Relaxed structures: Fm-3m Ag(100) on Ia-3 Gd2O3(110)

19 cells of Ag(100) on 2 of Gd2O3(110), with [01-2] along [1-1-1]; the film is strained by +2.2% and +0.3% in the plane and −1.8% along its normal. The learned potential PET-MAD placed the film on the substrate, for up to three pairs of terminations. DFT then relaxed up to 6 Å on each side of the interface, with the rest of the substrate held and the rest of the film rigid, and the same atoms of each slab alone.

The interface (Ag114Gd80O120), relaxed in r2SCAN+rVV10:
314
Lattice="9.281 0 0 3.0936 17.5004 0 0 0 43.2" pbc="T T F"
O 0.875 4.303 6.885
O 7.063 13.053 6.885
O 3.855 2.333 6.95
O 10.042 11.083 6.95
Gd 4.344 0.209 7.084
O 6.716 5.975 7.116
Gd 10.531 8.959 7.084
O 3.622 14.725 7.116
O 2.48 7.079 7.164
O 8.668 15.829 7.164
Gd 1.564 2.264 7.258
Gd 4.66 6.597 7.274
Gd 7.751 11.014 7.258
Gd 10.847 15.347 7.274
Gd 8.044 4.229 7.42
Gd 4.95 12.979 7.42
O 2.286 0.023 7.485
O 8.636 2.017 7.456
O 8.473 8.773 7.485
O 5.543 10.767 7.456
Gd 1.751 5.41 8.578
Gd 7.938 14.16 8.578
O 5.312 7.934 8.791
O 11.499 16.684 8.791
O 5.322 0.85 8.866
O 4.087 5.288 8.855
Gd 7.532 7.345 8.868
O 2.228 9.601 8.866
O 10.274 14.038 8.855
Gd 4.438 16.096 8.868
Gd 4.469 3.035 8.959
Gd 10.656 11.785 8.959
O 6.683 3.417 9.09
O 8.815 5.474 9.103
O 3.59 12.168 9.09
O 5.721 14.224 9.103
Gd 7.563 1.28 9.19
O 2.132 3.162 9.159
Gd 4.469 10.03 9.19
O 8.32 11.912 9.159
O 8.542 8.64 10.503
O 5.448 17.39 10.503
O 2.097 6.539 10.582
Gd 4.433 6.729 10.628
O 8.285 15.289 10.582
Gd 10.62 15.48 10.628
O 8.81 2.337 10.76
Gd 7.743 4.38 10.842
O 5.716 11.087 10.76
Gd 4.649 13.13 10.842
Gd 4.632 0 10.853
O 6.663 6.421 10.902
Gd 10.819 8.751 10.853
O 3.569 15.171 10.902
Gd 1.75 2.035 11.068
O 4.095 2.215 11.076
Gd 7.938 10.786 11.068
O 10.282 10.966 11.076
O 6.93 0.077 11.16
O 3.837 8.827 11.16
Gd 7.928 7.519 12.441
Gd 4.835 16.269 12.441
O 6.676 3.268 12.513
O 4.104 5.64 12.526
O 3.582 12.018 12.513
O 10.291 14.39 12.526
O 8.792 5.319 12.607
O 5.699 14.069 12.607
Gd 7.928 1.368 12.679
Gd 1.741 5.743 12.679
Gd 4.835 10.118 12.679
Gd 7.928 14.493 12.679
O 0.856 0.821 12.845
O 2.083 3.5 12.751
O 10.137 7.937 12.832
O 7.043 9.571 12.845
O 8.271 12.25 12.751
O 7.043 16.687 12.832
Gd 4.447 3.418 12.917
Gd 10.634 12.169 12.917
Gd 7.54 4.512 14.336
O 6.926 6.802 14.349
O 3.95 8.743 14.254
Gd 4.447 13.262 14.336
O 3.833 15.552 14.349
O 10.137 17.493 14.254
O 3.833 1.873 14.479
O 10.02 10.623 14.479
Gd 1.547 2.188 14.574
Gd 4.641 6.563 14.574
Gd 7.734 10.938 14.574
Gd 10.828 15.313 14.574
O 8.542 2.502 14.668
O 5.448 11.252 14.668
O 2.355 6.324 14.799
Gd 1.741 8.613 14.811
O 8.542 15.074 14.799
Gd 7.928 17.363 14.811
O 5.331 4.383 14.893
O 11.519 13.133 14.893
Gd 7.928 0.957 16.23
Gd 4.835 9.707 16.23
O 2.238 3.554 16.302
O 8.425 5.189 16.315
O 8.425 12.304 16.302
O 5.331 13.939 16.315
O 1.01 0.875 16.396
O 7.197 9.626 16.396
Gd 4.447 3.007 16.468
Gd 7.54 7.382 16.468
O 9.77 7.807 16.54
Gd 10.634 11.757 16.468
Gd 4.447 16.132 16.468
O 6.676 16.557 16.54
O 5.699 1.107 16.634
O 5.177 7.485 16.621
O 2.605 9.857 16.634
O 11.364 16.235 16.621
Gd 1.353 5.606 16.706
Gd 7.54 14.356 16.706
O 5.448 4.3 18.043
O 2.355 13.05 18.043
O 8.271 2.14 18.137
Gd 1.353 2.325 18.125
O 5.177 10.891 18.137
Gd 7.54 11.075 18.125
O 2.605 6.7 18.268
O 8.792 15.45 18.268
Gd 4.641 0 18.363
Gd 7.734 4.375 18.363
Gd 1.547 8.75 18.363
Gd 4.641 13.125 18.363
O 3.582 2.05 18.457
O 9.77 10.8 18.457
Gd 4.835 6.426 18.6
O 7.197 6.61 18.587
Gd 11.022 15.176 18.6
O 4.104 15.36 18.587
O 10.02 4.45 18.682
O 6.926 13.201 18.682
Gd 4.849 3.155 20.011
Gd 11.037 11.903 20.013
O 1.009 1.242 20.095
O 9.75 7.637 20.081
O 7.194 10.017 20.107
O 6.666 16.39 20.078
O 5.707 0.945 20.179
Gd 7.927 1.378 20.242
Gd 1.758 5.743 20.24
O 2.605 9.686 20.192
Gd 4.83 10.124 20.246
Gd 7.943 14.489 20.247
O 5.174 7.876 20.323
O 11.368 16.633 20.306
O 7.059 3.601 20.422
O 3.955 5.196 20.413
O 3.97 12.329 20.422
O 10.144 13.947 20.414
Gd 7.508 7.804 20.468
Gd 4.426 16.533 20.47
O 0.912 4.338 21.842
Gd 4.452 0.109 21.901
O 3.804 2.391 21.864
Gd 10.61 8.852 21.908
O 9.989 11.144 21.868
O 7.085 13.113 21.863
O 6.91 6.291 22.083
O 3.83 15.001 22.075
Gd 1.533 2.148 22.163
Gd 4.604 6.552 22.227
O 2.344 6.863 22.212
Gd 7.715 10.937 22.189
Gd 10.797 15.338 22.213
O 8.529 15.621 22.209
O 8.533 2.017 22.336
Gd 7.937 4.292 22.449
O 5.441 10.695 22.365
O 8.399 8.757 22.493
Gd 4.833 12.993 22.47
O 5.341 17.474 22.496
Gd 1.761 5.238 23.71
Gd 7.946 14.045 23.749
O 11.603 16.831 23.694
O 5.377 0.846 23.821
O 4.022 5.13 23.842
Gd 4.417 2.964 23.921
Gd 7.506 7.414 23.926
O 5.33 7.967 23.859
O 2.179 9.538 23.876
Gd 10.608 11.767 23.907
O 10.236 13.966 23.878
Gd 4.413 16.129 23.914
O 6.654 3.401 24.014
O 3.531 12.067 23.973
Gd 7.466 1.246 24.089
O 8.892 5.704 24.097
Gd 4.29 9.933 24.093
O 2.114 3.001 24.165
O 8.32 11.856 24.171
O 5.75 14.35 24.163
Ag 1.76 8.629 26.206
Ag 10.163 14.938 26.213
Ag 2.471 2.074 26.326
Ag 6.413 3.993 26.316
Ag 3.604 5.009 26.326
Ag 4.655 7.665 26.34
Ag 5.246 1.018 26.393
Ag 6.282 13.181 26.405
Ag 9.076 2.982 26.477
Ag 9.925 5.869 26.463
Ag 8.218 9.395 26.53
Ag 9.008 12.163 26.465
Ag 3.634 14.131 26.495
Ag 7.365 15.878 26.484
Ag 2.821 11.378 26.599
Ag 8.213 0.151 26.686
Ag 5.581 10.427 26.709
Ag 7.273 6.697 26.794
Ag 4.697 16.875 26.77
Ag 4.419 3.036 28.259
Ag 2.648 6.753 28.294
Ag 7.117 2.086 28.374
Ag 1.721 4.019 28.354
Ag 3.59 9.404 28.415
Ag 10.138 10.4 28.395
Ag 10.995 13.163 28.4
Ag 8.306 14.071 28.401
Ag 9.305 16.752 28.405
Ag 3.492 0.34 28.488
Ag 0.71 1.305 28.546
Ag 8.194 4.77 28.512
Ag 5.352 5.717 28.456
Ag 9.245 7.678 28.498
Ag 5.577 14.96 28.546
Ag 12.046 15.802 28.549
Ag 6.366 8.547 28.592
Ag 7.367 11.36 28.565
Ag 4.586 12.291 28.551
Ag 8.072 0.262 30.446
Ag 5.338 1.19 30.455
Ag 2.593 2.159 30.469
Ag 9.065 3.035 30.514
Ag 6.267 3.912 30.464
Ag 3.524 4.866 30.452
Ag 10.077 5.786 30.459
Ag 7.291 6.671 30.477
Ag 4.478 7.593 30.47
Ag 1.767 8.552 30.476
Ag 8.281 9.477 30.494
Ag 5.455 10.391 30.503
Ag 2.699 11.302 30.456
Ag 9.248 12.238 30.492
Ag 6.481 13.17 30.532
Ag 3.664 14.057 30.532
Ag 10.168 14.985 30.494
Ag 7.446 15.94 30.475
Ag 4.669 16.863 30.474
Ag 3.449 0.26 32.496
Ag 0.681 1.181 32.496
Ag 7.194 2.103 32.496
Ag 4.426 3.023 32.496
Ag 1.658 3.945 32.496
Ag 8.171 4.866 32.496
Ag 5.403 5.787 32.496
Ag 2.635 6.708 32.496
Ag 9.148 7.629 32.496
Ag 6.38 8.55 32.496
Ag 3.612 9.471 32.496
Ag 10.125 10.392 32.496
Ag 7.357 11.313 32.496
Ag 4.589 12.234 32.496
Ag 11.102 13.155 32.496
Ag 8.334 14.076 32.496
Ag 5.566 14.998 32.496
Ag 12.079 15.918 32.496
Ag 9.311 16.84 32.496
Ag 8.086 0.259 34.511
Ag 5.318 1.18 34.511
Ag 2.55 2.101 34.511
Ag 9.063 3.022 34.511
Ag 6.295 3.943 34.511
Ag 3.527 4.864 34.511
Ag 10.04 5.785 34.511
Ag 7.272 6.706 34.511
Ag 4.504 7.627 34.511
Ag 1.736 8.548 34.511
Ag 8.249 9.469 34.511
Ag 5.481 10.391 34.511
Ag 2.713 11.312 34.511
Ag 9.226 12.233 34.511
Ag 6.458 13.154 34.511
Ag 3.69 14.075 34.511
Ag 10.203 14.996 34.511
Ag 7.435 15.917 34.511
Ag 4.667 16.838 34.511
Ag 3.445 0.26 36.479
Ag 0.677 1.181 36.479
Ag 7.19 2.103 36.479
Ag 4.422 3.023 36.479
Ag 1.654 3.945 36.479
Ag 8.167 4.866 36.479
Ag 5.399 5.787 36.479
Ag 2.631 6.708 36.479
Ag 9.144 7.629 36.479
Ag 6.376 8.55 36.479
Ag 3.608 9.471 36.479
Ag 10.121 10.392 36.479
Ag 7.353 11.313 36.479
Ag 4.585 12.234 36.479
Ag 11.098 13.155 36.479
Ag 8.33 14.076 36.479
Ag 5.562 14.997 36.479
Ag 12.075 15.918 36.479
Ag 9.307 16.84 36.479

The strained slab of Fm-3m Ag(100) alone (Ag114), relaxed in r2SCAN+rVV10:
114
Lattice="9.281 0 0 3.0936 17.5004 0 0 0 23.04" pbc="T T F"
Ag 8.091 0.265 6.534
Ag 5.324 1.185 6.533
Ag 2.552 2.107 6.532
Ag 9.065 3.027 6.534
Ag 6.298 3.949 6.535
Ag 3.532 4.866 6.534
Ag 10.045 5.79 6.534
Ag 7.275 6.709 6.53
Ag 4.509 7.632 6.533
Ag 1.738 8.554 6.536
Ag 8.25 9.475 6.533
Ag 5.484 10.4 6.534
Ag 2.717 11.316 6.537
Ag 9.226 12.238 6.534
Ag 6.461 13.161 6.535
Ag 3.692 14.08 6.534
Ag 10.207 15.002 6.534
Ag 7.44 15.924 6.535
Ag 4.671 16.841 6.534
Ag 3.45 0.262 8.505
Ag 0.683 1.183 8.503
Ag 7.194 2.105 8.505
Ag 4.427 3.023 8.505
Ag 1.658 3.945 8.504
Ag 8.173 4.87 8.506
Ag 5.404 5.79 8.504
Ag 2.637 6.709 8.504
Ag 9.147 7.63 8.502
Ag 6.381 8.55 8.502
Ag 3.614 9.472 8.503
Ag 10.123 10.395 8.504
Ag 7.355 11.315 8.505
Ag 4.589 12.238 8.506
Ag 11.102 13.155 8.503
Ag 8.335 14.078 8.504
Ag 5.566 15 8.505
Ag 12.08 15.92 8.504
Ag 9.312 16.842 8.505
Ag 8.092 0.262 10.52
Ag 5.324 1.182 10.521
Ag 2.556 2.101 10.52
Ag 9.069 3.025 10.518
Ag 6.299 3.945 10.52
Ag 3.531 4.866 10.519
Ag 10.044 5.788 10.52
Ag 7.276 6.707 10.518
Ag 4.51 7.63 10.52
Ag 1.741 8.55 10.518
Ag 8.254 9.47 10.518
Ag 5.486 10.392 10.52
Ag 2.717 11.312 10.52
Ag 9.23 12.235 10.52
Ag 6.464 13.156 10.521
Ag 3.693 14.077 10.52
Ag 10.208 14.999 10.519
Ag 7.44 15.919 10.52
Ag 4.671 16.84 10.519
Ag 3.452 0.26 12.526
Ag 0.684 1.181 12.526
Ag 7.197 2.103 12.526
Ag 4.429 3.023 12.526
Ag 1.661 3.945 12.526
Ag 8.174 4.866 12.526
Ag 5.406 5.787 12.526
Ag 2.638 6.708 12.526
Ag 9.15 7.629 12.526
Ag 6.383 8.55 12.526
Ag 3.615 9.471 12.526
Ag 10.127 10.392 12.526
Ag 7.36 11.313 12.526
Ag 4.591 12.234 12.526
Ag 11.104 13.155 12.526
Ag 8.336 14.076 12.526
Ag 5.568 14.998 12.526
Ag 12.081 15.918 12.526
Ag 9.313 16.84 12.526
Ag 8.089 0.259 14.541
Ag 5.321 1.18 14.541
Ag 2.553 2.101 14.541
Ag 9.066 3.022 14.541
Ag 6.298 3.943 14.541
Ag 3.53 4.864 14.541
Ag 10.043 5.785 14.541
Ag 7.275 6.706 14.541
Ag 4.507 7.627 14.541
Ag 1.739 8.548 14.541
Ag 8.252 9.469 14.541
Ag 5.484 10.391 14.541
Ag 2.716 11.312 14.541
Ag 9.229 12.233 14.541
Ag 6.46 13.154 14.541
Ag 3.692 14.075 14.541
Ag 10.205 14.996 14.541
Ag 7.437 15.917 14.541
Ag 4.669 16.838 14.541
Ag 3.448 0.26 16.509
Ag 0.68 1.181 16.509
Ag 7.193 2.103 16.509
Ag 4.425 3.023 16.509
Ag 1.657 3.945 16.509
Ag 8.17 4.866 16.509
Ag 5.402 5.787 16.509
Ag 2.634 6.708 16.509
Ag 9.147 7.629 16.509
Ag 6.379 8.55 16.509
Ag 3.611 9.471 16.509
Ag 10.124 10.392 16.509
Ag 7.356 11.313 16.509
Ag 4.588 12.234 16.509
Ag 11.101 13.155 16.509
Ag 8.333 14.076 16.509
Ag 5.565 14.997 16.509
Ag 12.078 15.918 16.509
Ag 9.31 16.84 16.509

The interface (Ag114Gd80O120), relaxed in r2SCAN+rVV10:
314
Lattice="9.281 0 0 3.0936 17.5004 0 0 0 43.2" pbc="T T F"
O 5.227 0.868 6.891
O 5.501 8.121 6.93
O 2.133 9.618 6.891
O 11.689 16.871 6.93
Gd 1.771 5.185 6.963
O 3.972 5.198 7.009
Gd 7.958 13.935 6.963
O 10.16 13.948 7.009
O 8.865 5.6 7.121
O 5.771 14.35 7.121
Gd 4.447 2.975 7.157
O 2.098 3.131 7.235
Gd 7.497 7.336 7.161
Gd 10.635 11.725 7.157
O 8.285 11.882 7.235
Gd 4.403 16.086 7.161
Gd 7.387 1.198 7.313
O 6.569 3.303 7.297
Gd 4.294 9.949 7.313
O 3.475 12.053 7.297
Gd 4.451 6.703 8.51
O 8.517 8.646 8.489
Gd 10.639 15.453 8.51
O 5.423 17.396 8.489
O 2.084 6.516 8.631
O 8.271 15.266 8.631
Gd 7.774 4.33 8.747
Gd 4.681 13.081 8.747
O 8.79 2.303 8.782
Gd 10.799 8.736 8.811
O 5.696 11.053 8.782
Gd 7.705 17.487 8.811
O 6.686 6.398 8.918
O 3.593 15.149 8.918
Gd 1.705 2.024 9.091
Gd 7.893 10.774 9.091
O 6.862 0.111 9.156
O 4.056 2.179 9.158
O 3.769 8.861 9.156
O 10.243 10.929 9.158
O 4.108 5.671 10.531
Gd 7.948 7.495 10.513
O 10.296 14.421 10.531
Gd 4.854 16.245 10.513
O 6.68 3.291 10.554
O 8.806 5.331 10.643
O 3.587 12.041 10.554
O 5.712 14.081 10.643
Gd 7.919 1.392 10.719
Gd 1.743 5.739 10.728
Gd 4.826 10.142 10.719
Gd 7.931 14.49 10.728
O 2.074 3.515 10.79
O 8.261 12.266 10.79
O 0.865 0.794 10.891
O 10.114 7.917 10.876
O 7.052 9.545 10.891
O 7.021 16.668 10.876
Gd 4.456 3.442 10.95
Gd 10.643 12.193 10.95
O 3.95 8.743 12.24
O 10.137 17.493 12.24
Gd 7.54 4.512 12.322
O 6.926 6.802 12.334
Gd 4.447 13.262 12.322
O 3.833 15.552 12.334
O 3.833 1.873 12.465
O 10.02 10.623 12.465
Gd 1.547 2.188 12.559
Gd 4.641 6.563 12.559
Gd 7.734 10.938 12.559
Gd 10.828 15.313 12.559
O 8.542 2.502 12.653
O 5.448 11.252 12.653
O 2.355 6.324 12.784
Gd 1.741 8.613 12.797
O 8.542 15.074 12.784
Gd 7.928 17.363 12.797
O 5.331 4.383 12.878
O 11.519 13.133 12.878
Gd 7.928 0.957 14.216
Gd 4.835 9.707 14.216
O 2.238 3.554 14.287
O 8.425 5.189 14.3
O 8.425 12.304 14.287
O 5.331 13.939 14.3
O 1.01 0.875 14.382
O 7.197 9.626 14.382
Gd 4.447 3.007 14.454
Gd 7.54 7.382 14.454
O 9.77 7.807 14.525
Gd 10.634 11.757 14.454
Gd 4.447 16.132 14.454
O 6.676 16.557 14.525
O 5.699 1.107 14.62
O 5.177 7.485 14.607
O 2.605 9.857 14.62
O 11.364 16.235 14.607
Gd 1.353 5.606 14.691
Gd 7.54 14.356 14.691
O 5.448 4.3 16.029
O 2.355 13.05 16.029
O 8.271 2.14 16.123
Gd 1.353 2.325 16.11
O 5.177 10.891 16.123
Gd 7.54 11.075 16.11
Gd 4.641 0 16.348
Gd 7.734 4.375 16.348
O 2.605 6.7 16.254
Gd 1.547 8.75 16.348
Gd 4.641 13.125 16.348
O 8.792 15.45 16.254
O 3.582 2.05 16.442
O 9.77 10.8 16.442
Gd 4.835 6.426 16.586
O 7.197 6.61 16.573
Gd 11.022 15.176 16.586
O 4.104 15.36 16.573
O 10.02 4.45 16.667
O 6.926 13.201 16.667
Gd 4.835 3.144 18.005
Gd 11.022 11.894 18.005
O 1.01 1.265 18.089
O 9.77 7.643 18.076
O 7.197 10.015 18.089
O 6.676 16.393 18.076
O 5.699 0.943 18.171
Gd 7.928 1.368 18.242
Gd 1.741 5.743 18.242
O 2.605 9.694 18.171
Gd 4.835 10.118 18.242
Gd 7.928 14.493 18.242
O 5.177 7.875 18.314
O 11.364 16.625 18.314
O 7.043 3.562 18.396
O 3.95 5.196 18.409
O 3.95 12.312 18.396
O 10.137 13.946 18.409
Gd 7.54 7.794 18.48
Gd 4.447 16.544 18.48
O 0.849 4.365 19.809
O 7.033 13.117 19.808
Gd 4.437 0.14 19.898
O 3.84 2.422 19.91
Gd 10.621 8.892 19.893
O 10.021 11.169 19.9
Gd 1.551 2.174 20.129
O 6.927 6.242 20.057
Gd 4.645 6.572 20.121
Gd 7.734 10.926 20.125
O 3.828 15.004 20.058
Gd 10.828 15.321 20.127
O 2.358 6.888 20.21
O 8.541 15.634 20.216
Gd 4.845 12.991 20.349
O 8.543 1.935 20.383
Gd 7.944 4.226 20.353
O 5.443 10.703 20.36
O 5.313 17.494 20.437
O 8.403 8.738 20.458
Gd 1.775 5.358 21.794
Gd 7.955 14.095 21.795
O 5.352 0.833 21.873
O 4.108 5.258 21.906
O 5.312 7.93 21.898
O 2.252 9.59 21.857
O 10.29 14.002 21.914
O 11.482 16.656 21.913
Gd 4.482 3.034 22.039
Gd 10.655 11.774 22.036
O 6.73 3.429 22.144
Gd 7.516 7.366 22.105
O 8.327 11.864 22.14
O 3.613 12.217 22.141
Gd 4.42 16.145 22.097
O 2.126 3.126 22.156
O 8.799 5.467 22.206
O 5.697 14.248 22.195
Gd 7.585 1.229 22.385
Gd 4.496 10.021 22.351
O 2.38 0.074 23.413
O 8.535 8.754 23.492
O 2.13 6.599 23.582
Gd 4.408 6.764 23.613
O 8.29 15.314 23.604
Gd 10.593 15.463 23.643
O 5.824 11.217 23.683
O 8.88 2.385 23.827
Gd 7.798 4.386 23.8
Gd 1.558 8.738 23.795
Gd 4.701 13.169 23.793
Gd 7.738 17.467 23.799
Gd 1.83 2.041 24.019
O 6.524 6.177 23.951
Gd 7.988 10.761 23.995
O 3.481 15.029 23.994
O 4.119 2.273 24.118
O 10.269 10.979 24.098
O 6.874 0.038 24.207
O 3.789 8.853 24.181
Ag 4.857 3.046 26.186
Ag 7.794 2.186 26.287
Ag 5.947 5.856 26.311
Ag 4.09 9.556 26.296
Ag 3.4 15.957 26.268
Ag 2.97 6.701 26.431
Ag 10.506 10.582 26.393
Ag 11.599 13.238 26.415
Ag 8.814 14.13 26.357
Ag 9.792 16.972 26.413
Ag 9.543 7.689 26.542
Ag 6.875 8.66 26.483
Ag 6.106 15.026 26.474
Ag 2.076 3.99 26.557
Ag 8.725 4.965 26.641
Ag 5.096 12.281 26.641
Ag 3.814 0.305 26.692
Ag 1.148 1.199 26.773
Ag 7.763 11.466 26.809
Ag 6.714 3.955 28.302
Ag 4.072 4.93 28.331
Ag 4.92 7.659 28.337
Ag 10.693 15.096 28.341
Ag 5.826 1.305 28.381
Ag 2.209 8.665 28.362
Ag 3.152 11.334 28.404
Ag 7.988 15.991 28.448
Ag 8.5 0.272 28.454
Ag 3.075 2.244 28.524
Ag 9.491 3.083 28.549
Ag 1.258 5.894 28.542
Ag 7.67 6.779 28.488
Ag 8.752 9.533 28.496
Ag 5.863 10.346 28.507
Ag 9.751 12.38 28.488
Ag 4.121 14.148 28.454
Ag 5.096 16.786 28.534
Ag 6.924 13.335 28.572
Ag 5.847 5.841 30.449
Ag 3.932 0.337 30.455
Ag 1.145 1.231 30.476
Ag 7.637 2.17 30.474
Ag 4.914 3.111 30.468
Ag 2.142 4.037 30.482
Ag 8.594 4.939 30.465
Ag 3.126 6.783 30.454
Ag 9.619 7.705 30.49
Ag 6.827 8.597 30.491
Ag 4.041 9.508 30.475
Ag 10.595 10.472 30.473
Ag 7.808 11.381 30.455
Ag 5.03 12.283 30.464
Ag 11.578 13.228 30.47
Ag 8.834 14.168 30.493
Ag 6.034 15.08 30.527
Ag 3.223 15.967 30.492
Ag 9.773 16.919 30.476
Ag 8.551 0.329 32.49
Ag 5.783 1.25 32.49
Ag 3.015 2.172 32.49
Ag 9.527 3.093 32.49
Ag 6.76 4.014 32.49
Ag 3.992 4.935 32.49
Ag 1.224 5.856 32.49
Ag 7.737 6.777 32.49
Ag 4.968 7.698 32.49
Ag 2.2 8.619 32.49
Ag 8.713 9.54 32.49
Ag 5.945 10.461 32.49
Ag 3.177 11.382 32.49
Ag 9.69 12.303 32.49
Ag 6.922 13.224 32.49
Ag 4.154 14.146 32.49
Ag 10.667 15.067 32.49
Ag 7.899 15.988 32.49
Ag 5.131 16.909 32.49
Ag 3.907 0.328 34.505
Ag 1.139 1.249 34.505
Ag 7.652 2.17 34.505
Ag 4.884 3.091 34.505
Ag 2.116 4.012 34.505
Ag 8.629 4.933 34.505
Ag 5.861 5.854 34.505
Ag 3.093 6.775 34.505
Ag 9.605 7.696 34.505
Ag 6.837 8.617 34.505
Ag 4.069 9.539 34.505
Ag 10.582 10.46 34.505
Ag 7.814 11.381 34.505
Ag 5.046 12.302 34.505
Ag 11.559 13.223 34.505
Ag 8.791 14.144 34.505
Ag 6.023 15.065 34.505
Ag 3.255 15.986 34.505
Ag 9.768 16.907 34.505
Ag 8.547 0.329 36.474
Ag 5.779 1.25 36.474
Ag 3.011 2.171 36.474
Ag 9.524 3.093 36.474
Ag 6.756 4.014 36.474
Ag 3.988 4.935 36.474
Ag 1.22 5.856 36.474
Ag 7.733 6.777 36.474
Ag 4.965 7.698 36.474
Ag 2.197 8.619 36.474
Ag 8.71 9.54 36.474
Ag 5.942 10.461 36.474
Ag 3.174 11.382 36.474
Ag 9.687 12.303 36.474
Ag 6.919 13.224 36.474
Ag 4.151 14.146 36.474
Ag 10.664 15.067 36.474
Ag 7.896 15.988 36.474
Ag 5.128 16.909 36.474
